Relaxed structures: P63/mmc TaS2(0001) on P4mm PbTiO3(100)

5 cells of TaS2(0001) on 3 of PbTiO3(100), with [1-100] along [011]; the film is strained by +4.2% and −2.9% in the plane and −0.5% along its normal. The learned potential PET-MAD placed the film on the substrate, for up to three pairs of terminations. DFT then relaxed up to 6 Å on each side of the interface, with the rest of the substrate held and the rest of the film rigid, and the same atoms of each slab alone.

The interface (45 O, 15 Pb, 20 S, 10 Ta and 15 Ti atoms), relaxed in r2SCAN+rVV10:
105
Lattice="3.8953 4.1329 0 -7.7907 4.1329 0 0 0 43.2" pbc="T T F"
O -1.95 2.581 7.016
O 1.945 2.581 7.016
Pb -3.886 3.959 7.028
Pb 0.01 3.959 7.028
O -1.95 6.714 7.016
Pb -3.886 8.092 7.028
Ti -1.944 2.214 8.864
Ti 1.952 2.214 8.864
O -3.898 2.578 8.896
O -0.002 2.579 8.896
O -5.849 4.572 8.877
O -1.954 4.572 8.877
O 1.941 4.572 8.877
Ti -1.944 6.347 8.864
O -3.898 6.712 8.896
O -1.951 2.558 10.868
O 1.944 2.558 10.868
Pb -3.887 4.118 10.892
Pb 0.008 4.118 10.892
O -1.951 6.691 10.868
Pb -3.887 8.251 10.892
Ti -1.948 2.231 12.802
Ti 1.948 2.231 12.802
O -3.895 2.542 12.802
O 0 2.542 12.802
O -5.843 4.576 12.802
O -1.948 4.576 12.802
O 1.948 4.576 12.802
Ti -1.948 6.364 12.802
O -3.895 6.676 12.802
Pb 0 0.016 14.75
O -1.948 2.542 14.75
O 1.948 2.542 14.75
Pb -3.895 4.149 14.75
Pb 0 4.149 14.75
O -1.948 6.676 14.75
Ti -1.948 2.231 16.698
Ti 1.948 2.231 16.698
O -3.895 2.542 16.698
O 0 2.542 16.698
O -5.843 4.576 16.698
O -1.948 4.576 16.698
O 1.948 4.576 16.698
Ti -1.948 6.364 16.698
O -3.895 6.676 16.698
Pb 0 0.016 18.645
O -1.948 2.542 18.645
O 1.948 2.542 18.645
Pb -3.895 4.149 18.645
Pb 0 4.149 18.645
O -1.948 6.676 18.645
Ti -1.953 2.219 20.566
Ti 1.958 2.226 20.561
O -3.9 2.538 20.57
O 0.002 2.543 20.588
O -5.842 4.589 20.578
O -1.947 4.59 20.581
O 1.945 4.583 20.57
Ti -1.951 6.36 20.561
O -3.894 6.671 20.567
O -1.966 2.512 22.523
O 1.969 2.526 22.538
O -1.951 6.649 22.541
Pb -0.013 4.187 22.618
Pb 0.019 0.089 22.706
Pb -3.901 4.198 22.676
Ti -1.953 2.223 24.366
Ti 1.943 2.263 24.359
O -0.012 2.497 24.43
O -5.845 4.629 24.418
O -1.96 4.568 24.374
O 1.951 4.589 24.41
Ti -1.942 6.331 24.358
O -3.902 2.512 24.474
O -3.878 6.644 24.511
S -1.893 2.378 27.146
S 1.257 3.166 27.142
S -7.358 4.022 27.18
S -4.231 4.838 27.18
S -1.144 5.705 27.164
Ta -0.041 1.801 28.705
Ta -5.546 3.477 28.734
Ta -2.404 4.298 28.719
Ta 0.694 5.087 28.67
Ta -4.724 6.738 28.732
S -1.907 2.353 30.214
S 1.215 3.21 30.245
S -1.099 5.675 30.25
S -7.362 4.035 30.283
S -4.224 4.845 30.285
S -3.737 2.997 33.24
S -0.621 3.824 33.24
S 2.496 4.65 33.24
S -6.074 5.477 33.24
S -2.958 6.303 33.24
Ta -0.105 1.917 34.777
Ta -5.559 3.571 34.777
Ta -2.442 4.397 34.777
Ta 0.674 5.224 34.777
Ta -4.78 6.877 34.777
S -3.736 2.994 36.331
S -0.62 3.821 36.331
S 2.497 4.648 36.331
S -6.073 5.474 36.331
S -2.957 6.301 36.331

The strained slab of P63/mmc TaS2(0001) alone (20 S and 10 Ta atoms), relaxed in r2SCAN+rVV10:
30
Lattice="3.8953 4.1329 0 -7.7907 4.1329 0 0 0 22.4" pbc="T T F"
S -1.922 2.383 6.616
S 1.193 3.209 6.617
S -7.376 4.036 6.617
S -4.26 4.863 6.616
S -1.144 5.688 6.617
Ta -0.092 1.815 8.168
Ta -5.543 3.469 8.168
Ta -2.43 4.296 8.168
Ta 0.689 5.124 8.168
Ta -4.766 6.777 8.168
S -1.922 2.386 9.711
S 1.194 3.212 9.71
S -7.375 4.039 9.71
S -4.26 4.865 9.711
S -1.143 5.691 9.71
S -3.767 3.039 12.673
S -0.651 3.866 12.673
S 2.465 4.692 12.673
S -6.104 5.519 12.673
S -2.988 6.346 12.673
Ta -0.135 1.96 14.21
Ta -5.589 3.613 14.21
Ta -2.473 4.439 14.21
Ta 0.644 5.266 14.21
Ta -4.81 6.919 14.21
S -3.766 3.037 15.764
S -0.65 3.863 15.764
S 2.466 4.69 15.764
S -6.104 5.516 15.764
S -2.987 6.343 15.764

The interface (45 O, 15 Pb, 20 S, 10 Ta and 15 Ti atoms), relaxed in r2SCAN+rVV10:
105
Lattice="3.8953 4.1329 0 -7.7907 4.1329 0 0 0 43.2" pbc="T T F"
O -3.892 2.51 6.814
O 0.003 2.51 6.814
O -3.892 6.643 6.814
O -5.842 4.601 6.924
O -1.947 4.601 6.924
O 1.948 4.601 6.924
Ti -1.95 2.236 7.002
Ti 1.946 2.236 7.002
Ti -1.95 6.369 7.002
Pb 0 0.076 8.667
Pb -3.896 4.209 8.667
Pb 0 4.209 8.667
O -1.948 2.512 8.812
O 1.948 2.512 8.812
O -1.948 6.645 8.812
Ti -1.954 2.227 10.798
Ti 1.941 2.227 10.798
O -3.894 2.549 10.775
O 0.001 2.549 10.775
O -5.844 4.594 10.778
O -1.949 4.594 10.778
O 1.946 4.594 10.778
Ti -1.954 6.36 10.798
O -3.894 6.682 10.775
Pb 0 0.016 12.711
O -1.948 2.542 12.711
O 1.948 2.542 12.711
Pb -3.895 4.149 12.711
Pb 0 4.149 12.711
O -1.948 6.676 12.711
Ti -1.948 2.231 14.659
Ti 1.948 2.231 14.659
O -3.895 2.542 14.659
O 0 2.542 14.659
O -5.843 4.576 14.659
O -1.948 4.576 14.659
O 1.948 4.576 14.659
Ti -1.948 6.364 14.659
O -3.895 6.676 14.659
Pb 0 0.016 16.606
O -1.948 2.542 16.606
O 1.948 2.542 16.606
Pb -3.895 4.149 16.606
Pb 0 4.149 16.606
O -1.948 6.676 16.606
Ti -1.948 2.231 18.554
Ti 1.948 2.231 18.554
O -3.895 2.542 18.554
O 0 2.542 18.554
O -5.843 4.576 18.554
O -1.948 4.576 18.554
O 1.948 4.576 18.554
Ti -1.948 6.364 18.554
O -3.895 6.676 18.554
O -1.947 2.548 20.476
O 1.95 2.548 20.478
Pb -3.894 4.115 20.487
Pb -0.002 4.113 20.488
O -1.949 6.684 20.475
Pb -3.897 8.245 20.491
O -0.001 2.543 22.432
O -3.892 2.559 22.43
O -5.842 4.545 22.45
O -3.896 6.681 22.442
Ti -1.948 2.195 22.482
Ti 1.944 2.193 22.482
O 1.939 4.544 22.459
O -1.934 4.552 22.455
Ti -1.945 6.337 22.482
O -1.953 2.549 24.321
O 1.941 2.545 24.327
Pb -3.887 3.952 24.346
Pb 0.002 3.95 24.339
O -1.935 6.691 24.32
Pb -3.906 8.053 24.371
S 0.912 1.426 27.347
S 1.693 4.733 27.349
S -3.759 6.386 27.346
S -4.534 3.073 27.37
S -1.431 3.915 27.364
Ta -2.702 2.507 28.915
Ta 0.408 3.33 28.905
Ta 3.519 4.169 28.905
Ta -5.055 4.999 28.903
Ta -1.94 5.82 28.914
S -4.541 3.085 30.446
S -3.768 6.389 30.447
S 0.909 1.426 30.45
S -1.423 3.91 30.451
S 1.689 4.728 30.45
S -0.919 2.08 33.414
S 2.197 2.907 33.414
S -6.372 3.733 33.414
S -3.256 4.56 33.414
S -0.14 5.386 33.414
Ta -2.741 2.654 34.951
Ta 0.376 3.48 34.951
Ta 3.492 4.307 34.951
Ta -5.078 5.133 34.951
Ta -1.962 5.96 34.951
S -0.918 2.077 36.505
S 2.198 2.904 36.505
S -6.371 3.731 36.505
S -3.255 4.557 36.505
S -0.139 5.384 36.505
